Relaxed structures from a DFT study of HCHO adsorbed on Si(111), with one H on each top Si atom

They can include metastable forms and reference structures, such as a clean host or a free molecule. Learned potentials proposed many of the starting structures, and made any amorphous part.

A slab (CH20OSi54), relaxed in r2SCAN+rVV10 with the first 27 atoms held:
76
Lattice="11.531 0 0 -5.7655 9.9862 0 0 0 27" pbc="T T F"
H 1.922 1.11 5
H 5.766 1.11 5
H 9.609 1.11 5
H 0 4.438 5
H 3.844 4.438 5
H 7.687 4.438 5
H -1.922 7.767 5
H 1.922 7.767 5
H 5.766 7.767 5
Si 1.922 1.11 6.496
Si 5.766 1.11 6.496
Si 9.609 1.11 6.496
Si 0 4.438 6.496
Si 3.844 4.438 6.496
Si 7.687 4.438 6.496
Si -1.922 7.767 6.496
Si 1.922 7.767 6.496
Si 5.766 7.767 6.496
Si 0 0 7.28
Si 3.844 0 7.28
Si 7.687 0 7.28
Si -1.922 3.329 7.28
Si 1.922 3.329 7.28
Si 5.766 3.329 7.28
Si -3.844 6.657 7.28
Si 0 6.657 7.28
Si 3.844 6.657 7.28
Si 0 0.003 9.631
Si 3.845 0 9.628
Si 7.687 0.001 9.628
Si -1.919 3.328 9.631
Si 1.919 3.328 9.631
Si 5.767 3.331 9.627
Si -3.842 6.657 9.629
Si 0.001 6.657 9.629
Si 3.845 6.657 9.627
Si 0 2.219 10.433
Si 3.846 2.221 10.409
Si 7.688 2.22 10.412
Si -1.92 5.548 10.417
Si 1.924 5.548 10.413
Si 5.767 5.549 10.417
Si -3.842 8.877 10.412
Si 0.001 8.876 10.416
Si 3.845 8.876 10.411
Si -0.003 2.223 12.795
Si 3.852 2.224 12.758
Si 7.688 2.221 12.761
Si -1.918 5.546 12.769
Si 1.923 5.548 12.762
Si 5.77 5.546 12.769
Si -3.84 8.874 12.763
Si 0.003 8.877 12.767
Si 3.843 8.878 12.76
Si 1.935 1.11 13.516
Si 5.769 1.11 13.526
Si 9.599 1.105 13.534
Si 0.005 4.448 13.544
Si 3.845 4.44 13.527
Si 7.692 4.437 13.533
Si -1.919 7.766 13.528
Si 1.926 7.765 13.526
Si 5.766 7.768 13.522
H 1.985 1.099 15.013
H 5.766 1.115 15.022
H 9.553 1.091 15.025
H 3.843 4.434 15.023
H 7.69 4.434 15.028
H 0.016 4.483 15.035
H -1.923 7.77 15.024
H 1.93 7.766 15.022
H 5.767 7.772 15.02
H -0.126 0.463 16.341
O -0.395 2.418 16.771
C 0.204 1.383 16.867
H 1.118 1.286 17.487

A slab (CH20OSi54), relaxed in r2SCAN+rVV10 with the first 27 atoms held:
76
Lattice="11.531 0 0 -5.7655 9.9862 0 0 0 27" pbc="T T F"
H 1.922 1.11 5
H 5.766 1.11 5
H 9.609 1.11 5
H 0 4.438 5
H 3.844 4.438 5
H 7.687 4.438 5
H -1.922 7.767 5
H 1.922 7.767 5
H 5.766 7.767 5
Si 1.922 1.11 6.496
Si 5.766 1.11 6.496
Si 9.609 1.11 6.496
Si 0 4.438 6.496
Si 3.844 4.438 6.496
Si 7.687 4.438 6.496
Si -1.922 7.767 6.496
Si 1.922 7.767 6.496
Si 5.766 7.767 6.496
Si 0 0 7.28
Si 3.844 0 7.28
Si 7.687 0 7.28
Si -1.922 3.329 7.28
Si 1.922 3.329 7.28
Si 5.766 3.329 7.28
Si -3.844 6.657 7.28
Si 0 6.657 7.28
Si 3.844 6.657 7.28
Si 0.001 0.001 9.631
Si 3.844 0 9.629
Si -1.919 3.328 9.629
Si 1.921 3.328 9.63
Si 5.764 3.328 9.625
Si -3.842 6.658 9.629
Si 0.001 6.657 9.629
Si 3.843 6.659 9.63
Si 1.923 9.985 9.63
Si 0.001 2.219 10.423
Si 3.844 2.219 10.414
Si 7.687 2.22 10.408
Si -1.921 5.547 10.416
Si 1.923 5.548 10.416
Si 5.766 5.546 10.408
Si -3.843 8.877 10.418
Si 0.001 8.876 10.417
Si 3.846 8.877 10.422
Si 0.003 2.218 12.778
Si 3.842 2.216 12.764
Si 7.686 2.219 12.755
Si -1.919 5.547 12.767
Si 1.922 5.546 12.768
Si 5.767 5.541 12.755
Si -3.838 8.881 12.771
Si 0.001 8.877 12.769
Si 3.845 8.882 12.778
Si 1.926 1.111 13.543
Si 5.767 1.112 13.525
Si 9.604 1.119 13.532
Si 0.002 4.438 13.535
Si 3.846 4.436 13.525
Si 7.689 4.436 13.523
Si -1.919 7.765 13.531
Si 1.923 7.765 13.529
Si 5.772 7.758 13.514
H 1.948 1.114 15.035
H 5.773 1.115 15.021
H 9.574 1.149 15.023
H 0.002 4.444 15.03
H 3.853 4.439 15.021
H 7.682 4.433 15.019
H 5.786 7.716 15.011
H -1.919 7.764 15.027
H 1.921 7.763 15.027
H 4.102 9.186 16.365
O -0.074 0.372 16.793
C 5.057 9.347 16.909
H 5.386 8.519 17.569

A slab (CH20OSi54), relaxed in r2SCAN+rVV10 with the first 27 atoms held:
76
Lattice="11.531 0 0 -5.7655 9.9862 0 0 0 27" pbc="T T F"
H 1.922 1.11 5
H 5.766 1.11 5
H 9.609 1.11 5
H 0 4.438 5
H 3.844 4.438 5
H 7.687 4.438 5
H -1.922 7.767 5
H 1.922 7.767 5
H 5.766 7.767 5
Si 1.922 1.11 6.496
Si 5.766 1.11 6.496
Si 9.609 1.11 6.496
Si 0 4.438 6.496
Si 3.844 4.438 6.496
Si 7.687 4.438 6.496
Si -1.922 7.767 6.496
Si 1.922 7.767 6.496
Si 5.766 7.767 6.496
Si 0 0 7.28
Si 3.844 0 7.28
Si 7.687 0 7.28
Si -1.922 3.329 7.28
Si 1.922 3.329 7.28
Si 5.766 3.329 7.28
Si -3.844 6.657 7.28
Si 0 6.657 7.28
Si 3.844 6.657 7.28
Si 0.001 0 9.629
Si 3.844 -0.001 9.629
Si -1.921 3.329 9.629
Si 1.922 3.328 9.629
Si 5.766 3.33 9.63
Si -3.843 6.657 9.63
Si 0 6.657 9.629
Si 3.846 6.657 9.63
Si 1.92 9.985 9.627
Si 0.001 2.219 10.416
Si 3.845 2.219 10.414
Si 7.688 2.217 10.41
Si -1.921 5.547 10.417
Si 1.923 5.548 10.413
Si 5.768 5.548 10.424
Si -3.843 8.876 10.418
Si 0 8.876 10.417
Si 3.843 8.877 10.411
Si 0.001 2.219 12.767
Si 3.845 2.216 12.765
Si 7.689 2.217 12.759
Si -1.92 5.548 12.769
Si 1.92 5.549 12.764
Si 5.773 5.55 12.78
Si -3.842 8.876 12.77
Si -0.002 8.874 12.77
Si 3.844 8.877 12.76
Si 1.923 1.109 13.53
Si 5.769 1.109 13.526
Si 9.61 1.108 13.525
Si 0.001 4.437 13.53
Si 3.843 4.438 13.519
Si 7.695 4.43 13.532
Si -1.922 7.765 13.537
Si 1.924 7.768 13.526
Si 5.764 7.774 13.533
H 1.926 1.112 15.026
H 5.771 1.115 15.023
H 9.606 1.107 15.021
H 0.006 4.438 15.025
H 3.826 4.432 15.017
H 7.714 4.41 15.025
H -1.922 7.764 15.032
H 1.93 7.765 15.023
H 5.751 7.795 15.026
H 5.723 4.241 16.812
C 5.683 5.329 17.027
O 6.661 6.022 16.988
H 4.682 5.739 17.277

A slab (CH20OSi54), relaxed in r2SCAN+rVV10 with the first 27 atoms held:
76
Lattice="11.531 0 0 -5.7655 9.9862 0 0 0 27" pbc="T T F"
H 1.922 1.11 5
H 5.766 1.11 5
H 9.609 1.11 5
H 0 4.438 5
H 3.844 4.438 5
H 7.687 4.438 5
H -1.922 7.767 5
H 1.922 7.767 5
H 5.766 7.767 5
Si 1.922 1.11 6.496
Si 5.766 1.11 6.496
Si 9.609 1.11 6.496
Si 0 4.438 6.496
Si 3.844 4.438 6.496
Si 7.687 4.438 6.496
Si -1.922 7.767 6.496
Si 1.922 7.767 6.496
Si 5.766 7.767 6.496
Si 0 0 7.28
Si 3.844 0 7.28
Si 7.687 0 7.28
Si -1.922 3.329 7.28
Si 1.922 3.329 7.28
Si 5.766 3.329 7.28
Si -3.844 6.657 7.28
Si 0 6.657 7.28
Si 3.844 6.657 7.28
Si 0.001 0.002 9.631
Si 3.845 0 9.628
Si 7.687 -0.001 9.628
Si -1.918 3.327 9.631
Si 1.92 3.328 9.631
Si 5.765 3.33 9.627
Si -3.843 6.656 9.628
Si 0.001 6.657 9.629
Si 3.843 6.656 9.629
Si 0.001 2.218 10.432
Si 3.845 2.22 10.412
Si 7.687 2.22 10.409
Si -1.921 5.547 10.415
Si 1.922 5.546 10.418
Si 5.766 5.548 10.417
Si -3.843 8.875 10.412
Si 0.001 8.875 10.416
Si 3.845 8.875 10.412
Si 0.006 2.22 12.792
Si 3.847 2.221 12.761
Si 7.682 2.223 12.758
Si -1.918 5.545 12.765
Si 1.921 5.544 12.769
Si 5.765 5.546 12.769
Si -3.839 8.876 12.761
Si 0.001 8.876 12.767
Si 3.843 8.872 12.762
Si 1.936 1.104 13.532
Si 5.766 1.109 13.525
Si 9.6 1.107 13.515
Si 0 4.443 13.546
Si 3.844 4.436 13.532
Si 7.69 4.439 13.527
Si -1.921 7.764 13.527
Si 1.923 7.764 13.528
Si 5.769 7.768 13.523
H 1.981 1.093 15.024
H 5.77 1.114 15.021
H 9.55 1.095 15.012
H 3.846 4.433 15.027
H 7.692 4.432 15.023
H -0.007 4.467 15.038
H -1.924 7.766 15.023
H 1.927 7.769 15.024
H 5.768 7.772 15.021
H 0.138 0.372 16.359
O 0.353 2.334 16.798
C -0.219 1.282 16.885
H 10.396 1.16 17.498
